Relaxed structures: Pb3Zr on amorphous Al2O3

The learned potential PET-MAD made the oxide and the electrode by melting and quenching. DFT then relaxed the atoms toward forces of 0.1 eV/Å.

A periodic stack of oxide and electrode (Al58O87Pb32Zr10), relaxed in r2SCAN:
187
Lattice="10.5 0 0 0 10.5 0 0 0 28.0947" pbc="T T T"
Al 1.075 0.576 0.112
Al 9.202 8.902 0.053
O 6.979 3.48 0.253
O 9.622 4.521 0.442
Al 3.487 5.88 0.45
O 4.698 1.409 0.55
O 4.277 4.267 0.454
Al 6.463 1.808 0.572
O 6.82 5.976 0.586
Al 4.204 10.168 0.824
Al 3.541 2.685 0.94
O 1.783 6.148 0.9
O 2.42 9.987 0.912
Al 1.669 8.173 1.025
Al 8.009 4.79 1.218
Al 6.262 7.689 1.205
O 10.386 8.338 1.361
Al 0.296 5.375 1.502
O 4.547 6.883 1.534
O 5.581 9.505 1.734
O 0.429 1.225 1.771
O 6.855 1.466 2.228
O 9.406 6.204 2.303
O 8.691 9.822 2.527
O 3.037 2.534 2.625
O 0.927 4.223 2.644
Al 1.235 2.473 2.738
O 7.24 7.703 2.666
O 2.461 7.932 2.656
O 7.995 4.173 2.833
Al 9.096 8.046 2.78
Al 6.938 10.23 2.752
Al 3.832 6.784 3.215
Al 9.923 0.532 3.272
Al 7.29 2.736 3.607
O 3.318 5.143 3.638
Al 8.695 5.56 3.906
O 8.566 1.5 4.048
O 5.541 3.054 4.095
Al 1.647 8.48 4.102
O 0.614 1.683 4.161
Al 3.731 3.332 4.174
O 0.279 9.585 4.207
Al 1.463 5.052 4.288
O 6.539 9.638 4.336
O 8.975 7.443 4.48
O 4.833 7.487 4.531
Al 6.71 7.718 4.457
O 7.033 5.912 4.666
O 10.15 4.955 4.753
O 1.552 6.835 4.82
O 2.858 9.355 5.013
O 2.1 3.567 5.112
O 7.73 3.387 5.403
O 4.002 1.866 5.572
Al 1.048 2.26 5.762
Al 8.576 1.798 5.871
Al 5.662 2.575 5.913
Al 3.999 8.264 5.933
Al 3.339 0.304 5.964
Al 7.015 4.887 6.111
Al 0.201 9.944 6.067
Al 6.54 9.979 6.075
O 9.232 0.236 6.335
O 6.792 1.221 6.304
Al 8.845 7.502 6.303
O 7.224 8.286 6.264
O 1.602 0.649 6.428
O 10.055 2.857 6.524
Al 9.965 4.654 6.514
O 4.779 9.781 6.514
Al 1.408 6.963 6.689
O 0.024 8.228 6.669
O 5.629 4.1 6.758
O 8.517 5.728 6.8
O 2.989 7.502 7.061
O 0.783 5.474 7.214
Pb 4.17 2.037 9.846
Pb 8.204 8.293 9.799
Pb 3.235 5.288 10.149
Pb 0.793 2.906 10.527
Pb 6.492 5.406 10.643
Pb 4.612 8.154 10.699
Pb 8.269 2.585 11.369
Pb 9.624 5.801 11.42
Pb 6.098 0.148 11.684
Pb 2.365 0.374 11.79
Pb 9.64 10.17 11.752
Pb 1.81 7.639 12.242
Pb 5.223 3.132 12.512
Pb 7.278 7.82 12.845
Pb 2.152 4.383 13.02
Zr 4.601 6.12 13.251
Zr 10.494 2.38 13.688
Zr 7.586 4.663 13.854
Zr 4.278 8.996 14.009
Zr 7.97 0.811 14.192
Zr 0.702 9.759 14.348
Pb 3.114 1.32 14.696
Pb 10.164 5.923 14.684
Zr 4.568 3.924 15.425
Zr 2.532 6.621 15.562
Pb 5.708 6.795 15.918
Pb 8.954 8.968 16.117
Pb 1.542 3.736 16.244
Pb 6.035 10.179 16.299
Pb 7.68 2.812 16.394
Zr 10.489 1.204 16.658
Pb 2.325 9.459 16.771
Pb 8.338 6.066 17.468
Pb 5.078 2.53 18.172
Pb 4.12 5.534 18.243
Zr 4.492 8.479 18.423
Pb 1.052 6.443 18.451
Pb 2.272 1.477 18.789
Pb 10.027 3.392 18.887
Pb 7.398 8.773 19.034
Pb 10.29 9.525 19.026
Pb 7.671 1.574 19.55
O 4.055 8.512 20.39
O 2.186 0.204 20.994
O 0.598 2.536 21.302
Al 1.053 6.806 21.286
O 6.946 7.403 21.433
Al 5.235 7.683 21.507
Al 0.763 0.878 21.836
O 6.482 3.278 21.845
O 4.777 5.921 21.803
Al 3.128 9.475 21.811
O 10.183 10.024 21.796
O 1.741 5.333 22.033
O 9.987 7.142 22.204
O 2.114 7.966 22.29
Al 6.106 4.845 22.405
Al 1.17 3.658 22.463
Al 8.194 7.116 22.573
O 7.316 0.581 22.744
Al 3.437 5.12 22.724
O 4.787 8.981 22.652
O 2.862 3.42 23.01
Al 10.185 8.81 22.988
Al 6.615 2.096 23.12
O 7.461 5.653 23.368
O 2.947 10.459 23.463
O 8.5 8.536 23.62
O 0.427 1.3 23.67
O 0.05 3.918 23.837
O 5.046 4.315 23.793
O 5.112 1.466 24.008
Al 2.361 7.636 24.048
Al 7.665 10.028 24.035
Al 4.605 10.034 24.082
O 3.426 6.164 24.181
Al 3.867 2.697 24.293
O 7.858 2.973 24.258
O 0.854 9.132 24.33
Al 9.537 2.187 24.406
Al 1.633 0.362 24.671
Al 7.631 4.659 24.849
O 8.757 0.488 25.049
Al 0.3 5.277 24.961
O 1.036 6.837 24.989
O 3.541 8.626 25.034
O 6.213 9.661 25.111
O 2.534 1.824 25.214
Al 4.525 5.274 25.303
O 9.128 5.093 25.719
O 3.757 3.788 25.866
O 6.246 5 25.986
Al 0.735 8.558 26.073
O 9.618 2.42 26.324
Al 2.255 3.048 26.404
O 1.023 4.325 26.37
O 1.226 10.402 26.444
Al 8.802 0.917 26.726
Al 3.659 8.092 26.653
O 9.724 8.147 26.726
Al 9.869 4.016 26.917
O 4.19 6.373 26.928
Al 6.402 9.649 26.884
O 2.049 8.051 27.337
O 7.095 0.775 27.35
O 4.728 9.282 27.423
Al 5.908 4.781 27.718
O 9.694 0.111 27.972
O 2.115 2.275 28.017
O 7.359 8.629 28.04

A periodic stack of oxide and electrode (Al58O87Pb32Zr10), relaxed in r2SCAN:
187
Lattice="10.5 0 0 0 10.5 0 0 0 27.9312" pbc="T T T"
O 4.367 5.193 0.036
O 5.027 2.255 0.063
O 0.084 7.245 0.237
O 6.323 10.214 0.226
O 7.193 3.956 0.273
Al 6.214 8.503 0.429
Al 5.511 3.933 0.54
O 0.825 1.528 0.673
Al 1.022 3.286 0.886
O 7.912 8.001 0.86
Al 2.878 5.17 1.033
Al 6.123 1.163 1.079
O 0.911 9.434 1.206
O 4.785 8.235 1.376
Al 8.321 3.437 1.465
O 7.809 1.68 1.676
O 2.623 3.518 1.71
O 10.078 3.807 1.764
O 2.099 6.463 1.951
Al 0.705 7.721 1.961
Al 1.212 0.441 2.076
O 5.183 3.965 2.337
O 5.144 1.326 2.57
O 9.666 6.811 2.641
O 6.494 6.726 2.738
Al 8.066 7.618 2.684
O 2.724 0.897 2.816
Al 3.766 2.676 2.796
O 8.022 4.493 2.837
Al 8.506 0.567 2.878
Al 4.972 7.645 2.978
O 10.28 0.56 3.08
O 7.909 9.402 3.133
Al 6.373 5.006 3.195
Al 9.776 5.068 3.257
Al 4.211 0.167 3.526
O 1.313 8.061 3.726
O 4.071 6.328 3.751
Al 2.253 6.455 3.787
O 0.935 5.218 4.033
O 4.782 9.079 4.045
O 3.219 3.247 4.434
O 8.299 1.162 4.507
O 7.974 7.452 4.738
Al 10.283 0.701 4.889
O 6.435 5.014 4.928
Al 7.971 9.18 4.959
O 4.205 0.926 5.094
O 0.275 2.368 5.096
O 9.238 4.876 5.086
Al 0.598 8.65 5.306
O 9.596 9.624 5.368
O 1.381 10.316 5.491
Al 1.78 3.137 5.588
Al 7.875 5.945 5.605
Al 4.262 6.046 5.638
O 2.513 6.268 5.628
Al 4.275 2.629 5.83
Al 0.809 5.787 5.835
Al 7.377 1.33 6.013
Al 5.128 9.034 5.965
O 6.747 10.025 5.956
Al 9.676 3.436 6.116
O 5.322 7.322 6.112
Al 2.893 0.359 6.239
O 6.028 2.472 6.224
O 0.107 7.283 6.227
O 4.489 4.433 6.46
O 0.765 4.217 6.637
Al 6.25 4.224 6.578
O 2.742 2.104 6.697
O 8.62 2.276 6.817
O 3.807 9.599 6.919
O 7.571 5.189 7.158
Pb 8.159 6.279 9.581
Pb 1.859 9.43 9.707
Pb 9.326 9.131 9.844
Pb 3.29 6.825 10.137
Pb 0.007 1.552 10.189
Pb 2.85 3.656 10.179
Pb 5.905 8.527 10.271
Pb 5.8 4.62 10.379
Pb 4.573 0.812 10.503
Pb 7.475 1.747 11.149
Pb 10.076 4.398 11.086
Zr 0.479 7.169 11.975
Pb 8.015 7.849 12.671
Pb 2.908 9.034 12.727
Pb 1.997 1.794 12.75
Zr 4.879 3.003 12.85
Zr 10.315 9.867 12.826
Zr 7.485 4.833 12.983
Zr 5.146 6.839 12.961
Pb 2.632 5.091 13.14
Zr 5.897 10.175 13.362
Zr 9.493 2.215 13.515
Pb 10.151 5.046 14.377
Zr 1.512 7.238 14.99
Pb 7.047 2.688 15.14
Pb 4.167 1.309 15.279
Pb 8.106 10.18 15.31
Zr 4.652 4.725 15.545
Pb 1.079 10.471 15.523
Zr 1.803 3.326 15.63
Pb 4.535 8.121 15.65
Pb 7.384 6.125 15.844
Pb 9.818 2.053 17.108
Pb 9.669 8.015 17.052
Pb 2.732 5.675 17.647
Pb 10.213 5.045 17.703
Pb 2.245 8.833 17.933
Pb 5.203 10.112 17.999
Pb 3.741 2.546 18.051
Pb 6.662 3.769 18.1
Pb 5.685 6.767 18.358
Pb 8.325 10.311 18.536
O 3.708 7.492 20.829
O 5.55 10.05 20.945
O 9.364 2.774 20.998
O 2.128 4.785 21.018
Al 2.444 6.427 21.291
O 0.797 7.316 21.369
O 6.423 2.564 21.567
Al 8.005 3.552 21.558
O 8.173 5.43 21.633
Al 4.387 8.909 21.562
O 1.327 1.974 21.656
O 2.815 9.866 21.672
Al 6.492 0.704 21.827
O 0.027 10.241 21.845
Al 9.533 6.681 21.903
Al 1.258 8.999 21.898
Al 10.098 1.565 21.98
O 3.689 2.46 22.074
Al 2.139 3.474 22.058
O 8.202 0.602 22.193
O 8.619 8.088 22.165
Al 2.646 0.99 22.299
Al 5.138 3.326 22.515
O 5.303 5.121 22.581
Al 9.033 9.651 22.661
Al 7.037 5.417 23.038
O 2.771 6.415 23.13
O 4.837 8.336 23.249
O 5.747 0.465 23.449
O 7.717 3.783 23.416
O 10.146 6.144 23.495
Al 4.536 6.541 23.631
O 1.228 8.613 23.647
O 10.193 2.239 23.735
O 2.141 3.622 23.895
Al 1.273 6.88 23.921
O 2.045 0.704 23.954
O 5.088 3.084 24.331
O 6.557 6.524 24.269
O 9.521 9.905 24.364
Al 8.798 2.928 24.588
Al 5.229 9.549 24.649
Al 0.813 10.02 24.743
Al 5.982 1.608 24.774
Al 1.327 2.167 24.775
Al 3.569 3.868 24.991
O 4.126 5.587 25.231
Al 9.717 5.8 25.22
O 7.728 1.563 25.266
O 6.985 9.231 25.27
O 9.347 4.193 25.618
O 0.905 6.29 25.556
Al 7.101 7.485 25.601
Al 8.389 10.364 25.645
O 4.924 0.603 25.731
O 4.203 8.482 25.735
O 0.53 1.05 25.922
O 2.894 2.638 26.076
O 8.765 7.113 26.068
O 1.256 9.151 26.248
Al 4.401 6.608 26.719
Al 2.906 8.941 26.827
Al 3.857 1.369 26.906
O 6.052 7.248 27.005
O 9.314 9.835 27.102
Al 1.266 6.402 27.234
Al 0.739 0.044 27.413
O 2.829 7.203 27.371
O 2.867 0.069 27.524
Al 9.189 8.112 27.576
O 1.502 4.758 27.84

A periodic stack of oxide and electrode (Al58O87Pb32Zr10), relaxed in r2SCAN:
187
Lattice="10.5 0 0 0 10.5 0 0 0 28.754" pbc="T T T"
O 7.939 9.747 0.08
Al 3.657 1.358 0.288
O 4.543 2.895 0.269
Al 9.22 5.429 0.513
Al 2.01 5.631 0.518
O 5.633 7.638 0.462
O 5.033 0.049 0.58
Al 4.382 8.916 0.715
O 8.643 3.727 0.809
Al 9.76 9.731 0.793
Al 6.163 3.284 0.866
Al 6.736 0.106 1.041
O 7.104 1.808 1.049
O 0.356 5.203 1.024
O 8.136 6.594 1.027
O 1.128 9.691 1.014
O 9.784 0.954 1.111
O 2.222 7.249 1.23
Al 1.173 0.956 1.555
O 5.747 4.932 1.579
Al 6.554 6.544 1.619
Al 8.826 2.242 1.887
O 2.986 1.346 2.068
O 2.514 4.688 2.052
O 9.441 8.813 2.249
O 3.967 8.984 2.431
O 0.331 2.636 2.534
Al 0.828 4.351 2.573
Al 4.201 4.797 2.57
O 6.759 9.757 2.652
Al 2.891 7.62 2.827
O 4.2 6.441 3.255
O 6.867 7.171 3.28
Al 8.005 8.589 3.278
O 0.814 0.225 3.352
O 8.014 2.213 3.408
O 4.641 3.476 3.528
Al 0.187 9.09 3.518
Al 3.707 2.029 3.55
Al 5.167 9.724 3.61
O 1.534 7.966 3.895
O 5.093 0.946 3.991
O 0.084 4.904 3.99
Al 0.713 1.797 4.097
Al 5.475 6.969 4.447
Al 6.798 1.613 4.502
O 2.257 2.599 4.541
O 9.24 8.687 4.599
O 5.093 8.568 4.857
O 7.515 0.317 5.418
O 10.244 1.523 5.482
O 2.407 5.779 5.465
O 5.885 5.711 5.594
Al 1.666 7.335 5.65
Al 10.292 5.135 5.664
O 6.55 2.845 5.77
Al 2.436 4.06 5.785
O 0.002 6.836 6.146
Al 8.931 0.582 6.298
Al 5.4 4.101 6.322
O 8.667 4.756 6.25
Al 9.286 8.136 6.299
O 1.861 8.802 6.515
O 3.831 3.631 6.641
O 0.791 3.889 6.56
Al 7.301 5.874 6.728
Al 7.809 3.336 6.925
O 7.836 7.456 6.87
Al 0.217 2.299 7.039
O 9.781 9.691 7.048
O 8.93 2.096 7.438
Al 1.073 9.885 7.588
O 6.63 4.48 7.662
O 1.209 1.118 7.751
Pb 4.896 9.265 8.965
Pb 2.855 1.783 10.066
Pb 1.965 9.301 10.195
Pb 9.292 9.392 10.358
Pb 3.726 6.431 10.517
Pb 6.632 0.746 10.707
Pb 6.695 7.538 10.926
Pb 5.533 3.696 11.113
Pb 0.831 3.322 11.989
Zr 4.356 9.664 12.121
Pb 9.128 1.055 12.588
Pb 7.92 4.687 12.767
Zr 1.284 10.256 13.024
Pb 3.624 1.97 13.145
Pb 9.873 7.96 13.191
Pb 2.587 7.376 13.297
Zr 5.412 6.458 13.601
Pb 6.818 9.045 13.832
Zr 6.477 1.54 13.972
Zr 9.681 3.096 14.62
Pb 2.126 4.539 14.711
Zr 3.944 9.741 14.89
Zr 8.166 6.634 15.153
Zr 9.041 10.451 15.566
Pb 6.701 4.055 15.693
Pb 1.479 1.148 15.805
Pb 1.083 8.414 16.032
Zr 3.995 2.774 16.283
Pb 5.378 7.095 16.623
Pb 6.067 0.546 16.815
Pb 10.376 5.224 16.825
Pb 8.41 8.393 17.613
Pb 8.975 2.432 17.655
Pb 2.715 5.705 18.122
Pb 3.586 9.24 18.073
Pb 1.721 2.682 18.554
Pb 5.424 4.184 18.591
Zr 7.973 5.614 18.634
Pb 0.38 10.238 18.771
Pb 4.604 1.381 19.462
Pb 7.628 0.236 19.629
Pb 6.045 7.748 19.747
O 9.024 5.498 20.432
Al 9.753 4.174 21.443
Al 9.78 6.836 21.404
O 0.456 8.081 21.407
O 10.45 2.608 21.534
O 3.879 3.656 21.726
O 0.298 5.448 22.112
O 2.452 0.948 22.268
O 8.455 7.664 22.321
O 8.538 0.422 22.411
O 6.346 5.748 22.423
Al 2.818 2.599 22.57
O 8.436 3.631 22.61
Al 4.802 4.833 22.569
Al 9.299 1.946 22.661
Al 1.121 8.447 22.928
O 3.503 5.987 23.027
Al 8.744 9.335 23.023
Al 1.77 5.432 23.091
O 2.779 8.959 23.213
Al 7.263 4.594 23.445
Al 6.985 7.208 23.377
Al 3.276 0.169 23.555
O 1.906 3.751 23.641
O 5.753 3.784 23.848
O 10.375 9.346 23.826
O 1.4 6.952 23.991
Al 3.562 7.52 24.007
O 5.342 7.723 23.975
O 3.685 2.012 24.176
O 7.427 8.942 24.162
O 9.583 1.981 24.442
O 7.767 5.925 24.543
O 4.393 10.138 24.815
Al 5.278 2.447 24.947
Al 5.861 9.168 24.913
O 6.689 1.479 25.305
Al 2.737 3.515 25.272
O 10.251 4.959 25.413
Al 8.373 1.266 25.615
Al 10.308 3.193 25.565
Al 10.465 9.294 25.597
O 2.455 5.262 25.669
Al 0.95 6.314 25.721
O 10.078 7.521 25.8
O 3.278 7.814 25.759
Al 8.8 6.226 25.998
O 1.411 2.574 26.063
O 4.314 3.376 26.151
O 1.4 10.107 26.198
O 8.958 10.145 26.164
Al 3.741 9.502 26.536
O 9.016 2.557 26.727
O 5.547 8.931 26.664
O 5.082 6.018 26.943
Al 3.281 6.35 26.866
O 7.694 7.455 26.898
Al 1.873 1.115 27.016
O 3.587 0.71 27.203
Al 6.017 7.398 27.435
Al 8.543 8.897 27.429
O 8.916 5.223 27.513
O 1.537 6.766 27.54
Al 4.749 4.223 27.646
Al 8.215 3.635 27.814
O 6.512 3.841 27.915
O 10.158 8.667 28.136
O 3.287 5.096 28.229
O 3.221 8.765 28.154
Al 1.486 8.339 28.631
O 1.8 1.58 28.7
